Relaxed structures from a DFT study of these cases:
- bulk wurtzite Al0.67Sc0.33N; ordered alloy with zigzag chains of the rarer cation, stress-free
- bulk cubic perovskite SrRuO3; stress-free
- a shorted capacitor of wurtzite Al0.67Sc0.33N (0001) between RuO2-ended SrRuO3(001) electrodes; 8 cation planes thick, ordered alloy with zigzag chains of the rarer cation, cubic perovskite SrRuO3 strained to fit the film, single domain

They can include metastable forms, forms that only their symmetry keeps from distorting, and reference structures, such as a clean host or a free molecule. Many lattices were held, and may come from another functional. Learned potentials proposed many of the starting structures, and made any amorphous part.

An electrode's bulk crystal (SrRuO3), relaxed in r2SCAN+rVV10 with the lattice free:
{"group": "Pm-3m", "cell": {"a": 3.919}, "sites": [["O", "3c", 0, 0.5, 0.5], ["Ru", "1b", 0.5, 0.5, 0.5], ["Sr", "1a", 0, 0, 0]]}

A periodic stack of film and electrode (48 Al, 72 N, 55 O, 20 Ru, 24 Sc and 15 Sr atoms), relaxed in r2SCAN+rVV10 with its third lattice vector free:
234
Lattice="5.6364 0 0 -2.8182 14.7152 0 1.253 7.1449 33.2095" pbc="T T T"
Al 2.86 11.474 0.047
Al 2.858 1.682 0.067
N 2.061 9.848 0.101
Al 2.867 8.201 0.164
N 0.073 3.227 1.827
N 0.111 6.646 1.831
N 0.155 12.862 1.825
N 2.836 1.79 1.92
N 3.006 11.721 1.894
N 2.921 7.979 2.001
N 2.676 14.757 2.049
N -0.136 9.777 2.223
N 2.691 4.905 2.311
Sc 1.962 9.856 2.284
Sc -0.878 14.669 2.331
Al 4.676 1.728 2.372
Al 1.836 3.266 2.484
Sc 4.723 4.936 2.454
Al 1.862 6.557 2.519
Al -0.925 8.097 2.495
Al -0.898 11.468 2.494
Al 1.905 13.079 2.466
N 4.585 1.816 4.292
N 1.803 12.969 4.347
N 1.738 3.099 4.371
N 1.746 6.706 4.406
N -1.033 7.987 4.385
N -1.004 11.614 4.373
N -0.794 14.71 4.539
N 4.83 4.906 4.637
N 2.046 9.839 4.622
Sc -0.053 9.794 4.741
Sc 2.709 4.9 4.781
Sc 2.749 14.765 4.793
Al 2.82 1.686 4.901
Al 2.824 8.134 4.929
Al 2.852 11.523 4.93
Al 0.029 13.046 4.939
Al -0.014 3.216 4.956
Al -0.002 6.584 5
N 2.904 1.792 6.801
N 0.075 3.113 6.84
N 2.896 8.028 6.832
N 2.923 11.631 6.818
N 0.104 12.949 6.82
N 0.071 6.682 6.873
N 2.651 4.903 7.046
N -0.148 9.811 7.036
N 2.672 14.743 7
Sc 1.947 9.831 7.205
Sc 4.734 4.897 7.263
Sc -0.877 14.728 7.255
Al 4.667 1.685 7.403
Al 1.854 3.223 7.395
Al 1.857 6.586 7.396
Al -0.965 8.136 7.392
Al -0.939 11.5 7.37
Al 1.88 13.063 7.376
N 1.778 3.121 9.294
N 1.778 6.688 9.286
N 4.597 8.026 9.282
N -1.015 11.607 9.265
N 1.805 12.963 9.258
N 1.773 16.502 9.289
N 4.816 4.9 9.515
N 2.028 9.831 9.497
N -0.792 14.727 9.464
Sc 2.73 4.91 9.742
Sc -0.071 9.809 9.679
Sc 2.763 14.735 9.733
Al 0 6.583 9.839
Al 2.82 8.132 9.827
Al 2.841 11.522 9.814
Al 0.027 13.053 9.812
Al 5.636 3.222 9.855
Al 0.003 16.398 9.865
N 5.717 3.117 11.745
N 0.081 6.677 11.728
N 2.891 8.025 11.716
N 2.926 11.644 11.707
N 0.118 12.943 11.692
N 0.077 16.492 11.762
N -0.16 9.785 11.944
N 2.694 14.743 11.942
N 2.649 4.923 12.041
Sc 1.968 9.84 12.082
Sc 4.767 4.9 12.179
Al -0.931 11.511 12.242
Sc -0.864 14.689 12.21
Al 1.844 3.211 12.34
Al 1.835 6.633 12.335
Al 4.653 8.087 12.287
Al 1.876 13.073 12.288
Al 1.86 16.399 12.328
N -0.986 11.61 14.117
N 1.765 3.109 14.233
N 1.744 6.794 14.244
N 4.558 7.941 14.197
N 1.8 12.992 14.177
N 1.769 16.489 14.217
N 2.058 9.888 14.284
N 4.847 4.884 14.411
Sc -0.056 9.772 14.41
Sc 2.733 4.959 14.539
N -0.775 14.638 14.452
Al 2.877 11.546 14.645
Sc 2.774 14.74 14.694
Al 5.625 3.213 14.808
Al -0.01 6.547 14.82
Al 2.818 8.248 14.778
Al 0.053 12.966 14.792
Al -0.018 16.365 14.771
N -0.2 9.733 16.464
N 2.966 11.73 16.498
O 2.752 5.342 16.562
N -0.025 16.384 16.627
N 2.77 17.799 16.705
N 0.117 6.619 16.81
N 2.912 8.316 16.754
N 0.205 12.669 16.801
N 2.696 14.793 16.924
Sc 1.724 10.116 16.986
Al 4.758 8.197 17.138
Al 4.576 11.204 17.123
Sc 4.59 4.841 17.176
Al 1.957 6.792 17.219
Al 2.003 13.072 17.233
Sc -0.815 14.514 17.209
Al 1.686 16.394 17.289
Al -1.252 17.437 17.467
O 4.765 8.022 18.931
O 4.214 10.881 18.872
O 2.006 7.263 18.98
Ru 3.008 9.051 19.006
O 1.396 10.387 18.976
O 1.966 13.223 19.031
O 1.43 16.229 19.037
N 1.352 4.836 19.12
Ru 5.822 6.236 19.134
Ru 0.236 12.145 19.099
O -0.882 13.844 19.122
O -1.471 16.752 19.099
O 4.227 4.871 19.191
Ru 2.989 14.984 19.158
Ru -0.196 18.443 19.419
Sr 3.083 11.957 20.915
O 5.708 6.628 21.041
Sr 0.241 9.211 20.986
O 3.09 9.151 21.01
O 0.19 11.937 21.009
Sr 0.131 15.107 21.021
O 3.052 15.194 21.081
O 0.313 17.565 21.095
Sr 2.841 17.818 21.125
Sr 3.014 6.427 21.194
O -1.258 19.406 22.571
O 1.556 19.469 22.61
O 1.924 10.907 22.844
O 4.156 13.296 22.79
O 1.32 13.851 22.813
Ru 5.798 6.148 22.908
Ru 3.048 9.191 22.948
Ru 0.233 12.103 22.892
Ru 0.176 18.014 22.944
O 1.522 7.716 23
O 4.736 10.346 22.956
Ru 2.998 15 22.952
O -1.109 16.444 23.098
O 4.282 7.506 23.161
O 1.736 16.68 23.198
O 5.834 5.859 24.817
Sr 2.922 6.234 24.843
Sr 5.79 8.943 24.798
O 2.994 9.254 24.783
O 0.261 12.141 24.772
Sr 3.107 12.076 24.763
O 3.021 14.869 24.805
Sr 0.271 15.131 24.822
Sr 3.074 17.961 24.833
O 0.106 18.378 24.842
O 4.287 7.493 26.473
O 4.522 16.472 26.466
O 1.721 16.68 26.458
O 1.501 7.677 26.557
Ru 3.049 9.193 26.638
Ru 5.758 6.11 26.748
O 4.762 10.343 26.66
O 1.955 10.911 26.715
Ru 0.268 12.094 26.666
O 4.23 13.358 26.692
Ru 3.034 15.031 26.669
O 1.399 13.847 26.758
Ru 0.151 17.992 26.758
O -1.311 19.37 27.014
O 1.497 19.453 27.013
Sr 2.912 6.337 28.545
O 3.075 8.987 28.5
O 0.241 12.123 28.503
Sr 3.101 12.203 28.549
O 5.744 6.569 28.584
Sr 5.87 9.092 28.568
O 3.151 15.268 28.556
O 0.294 17.422 28.626
Sr 2.82 17.776 28.566
Sr 0.212 14.942 28.654
O -1.304 19.202 29.986
O 1.608 10.557 30.118
O 1.492 19.556 30.101
O 1.733 13.642 30.155
O 4.453 10.928 30.415
Ru 0.457 12.154 30.439
O 4.438 13.434 30.447
Ru 3.164 15.012 30.628
Ru -0.098 17.729 30.592
Ru 3.013 20.392 30.585
Ru 3.147 9.544 30.659
O 6.644 7.265 30.794
N 3.696 7.995 30.771
N 4.386 16.399 30.786
O 1.641 16.621 30.816
Sc 4.021 12.218 32.169
N 0.536 12.117 32.514
N 2.995 14.145 32.515
N 0.197 18.629 32.498
N 3.006 20.02 32.529
N 3.039 10.217 32.554
N 5.872 8.909 32.852
O 0.186 15.14 32.879
Sc 1.354 16.842 32.852
Sc 1.225 7.206 32.968
Al 1.234 10.418 33.146
Al 1.27 13.756 33.166
Al 1.23 20.088 33.183
O 0.505 21.809 33.169
